Relaxed point defects in IrPt4 (R-3m)

Each is one defect in a periodic cell, named by the atoms that it adds and removes. Nearby atoms may have rearranged, and its site needn't be the most stable one. Unless it was free, the lattice is the bulk crystal's, which may come from another functional.

One Pt vacancy (Ir12Pt47), relaxed in r2SCAN:
59
Lattice="-8.3329 -4.811 0 8.3329 -4.811 0 0 3.2073 11.2789" pbc="T T T"
Ir -1.373 -7.219 0.027
Ir 1.373 -7.219 0.027
Ir -5.544 -4.824 0.033
Ir -2.774 -4.807 0.013
Ir 2.774 -4.807 0.013
Ir 5.544 -4.824 0.033
Ir 0 -4.748 0.031
Ir -4.16 -2.393 0.033
Ir -1.332 -2.437 0.042
Ir 1.332 -2.437 0.042
Ir 4.16 -2.393 0.033
Ir 0 -0.012 0.011
Pt 0 -8.025 2.208
Pt -4.158 -5.608 2.212
Pt 4.158 -5.608 2.212
Pt -1.345 -5.541 2.183
Pt 1.345 -5.541 2.183
Pt -5.557 -3.207 2.204
Pt -2.693 -3.205 2.188
Pt 2.693 -3.205 2.188
Pt 5.557 -3.207 2.204
Pt -1.349 -0.874 2.191
Pt 1.349 -0.874 2.191
Pt -1.358 -3.99 4.422
Pt 1.358 -3.99 4.422
Pt 0 -1.64 4.428
Pt -2.757 -6.403 4.476
Pt 0 -6.412 4.476
Pt 2.757 -6.403 4.476
Pt -6.942 -4.031 4.477
Pt -4.147 -3.995 4.478
Pt 4.147 -3.995 4.478
Pt 6.942 -4.031 4.477
Pt -2.784 -1.603 4.48
Pt 2.784 -1.603 4.48
Pt -2.781 -4.814 6.8
Pt 0 -4.808 6.765
Pt 2.781 -4.814 6.8
Pt -6.943 -2.403 6.789
Pt -4.164 -2.408 6.799
Pt -1.385 -2.409 6.761
Pt 1.385 -2.409 6.761
Pt 4.164 -2.408 6.799
Pt 6.943 -2.403 6.789
Pt -2.775 -0.001 6.791
Pt 0 0.004 6.795
Pt 2.775 -0.001 6.791
Pt -1.391 -5.618 9.099
Pt 1.391 -5.618 9.099
Pt -5.55 -3.204 9.09
Pt -2.767 -3.209 9.099
Pt 0 -3.216 9.069
Pt 2.767 -3.209 9.099
Pt 5.55 -3.204 9.09
Pt -4.162 -0.796 9.102
Pt -1.385 -0.804 9.09
Pt 1.385 -0.804 9.09
Pt 4.162 -0.796 9.102
Pt 0 1.6 9.092

One interstitial C atom (CIr13Pt52), relaxed in r2SCAN with the lattice free:
66
Lattice="9.7602 2.415 0 -16.7318 4.8301 0 -27.8864 8.0501 11.3129" pbc="T T T"
Ir -1.433 2.412 0.004
Ir 7.013 2.424 0.002
Ir -11.129 4.795 0.004
Ir -2.786 4.83 0.003
Ir -8.391 4.859 0.002
Ir -5.556 4.867 0.004
Ir -6.981 7.207 0.002
Ir 1.219 2.301 0.069
Ir 4.372 2.318 0.069
Ir -6.979 2.625 0.069
Pt -5.575 1.614 2.196
Pt -12.532 4.023 2.208
Pt -9.737 3.998 2.203
Pt -4.186 4.038 2.208
Pt -1.401 4.013 2.208
Pt 1.393 4.022 2.196
Pt -19.551 6.435 2.203
Pt -13.936 6.438 2.196
Pt -8.363 6.44 2.213
Pt -5.562 6.471 2.203
Pt -6.956 4.079 2.258
Pt -16.783 6.423 2.258
Pt -11.111 6.402 2.258
Pt -18.144 5.637 4.497
Pt -15.317 5.649 4.488
Pt -12.539 5.631 4.51
Pt -9.749 5.616 4.497
Pt -4.174 5.64 4.503
Pt -1.391 5.626 4.503
Pt -6.957 5.651 4.497
Pt -25.092 8.028 4.488
Pt -16.736 8.045 4.51
Pt -13.941 8.05 4.488
Pt -22.307 8.058 4.51
Pt -19.526 8.053 4.503
Pt -11.173 8.058 4.488
Pt -16.686 4.86 6.731
Pt -9.805 7.267 6.731
Pt -25.09 9.607 6.731
Pt -23.697 7.234 6.811
Pt -18.132 7.239 6.817
Pt -12.558 7.246 6.811
Pt -20.925 7.261 6.812
Pt -15.328 7.254 6.811
Pt -16.737 9.641 6.812
Pt -30.652 9.662 6.812
Pt -27.875 9.655 6.817
Pt -22.307 9.67 6.817
Pt -19.518 9.66 6.818
Pt -25.095 11.27 8.815
Pt -26.479 8.845 9.102
Pt -18.127 8.844 9.112
Pt -29.267 8.857 9.112
Pt -23.697 8.858 9.1
Pt -20.92 8.863 9.112
Pt -15.328 8.859 9.108
Pt -36.264 11.265 9.102
Pt -33.466 11.272 9.1
Pt -30.68 11.274 9.108
Pt -27.883 11.265 9.1
Pt -22.303 11.284 9.102
Pt -29.278 13.677 9.108
C -25.095 11.27 10.744
Ir -32.067 10.496 11.307
Ir -41.8 12.865 11.307
Ir -27.91 12.864 11.307
